Relaxed crystal structures

AlAsO4 (P21212), relaxed in r2SCAN:
{"group": "P2_12_12", "cell": {"a": 4.71, "b": 4.259, "c": 5.262}, "sites": [["Al", "2a", 0, 0, 0.9167], ["As", "2b", 0, 0.5, 0.3934], ["O", "4c", 0.3309, 0.2221, 0.8574], ["O", "4c", 0.1695, 0.7569, 0.6315]]}
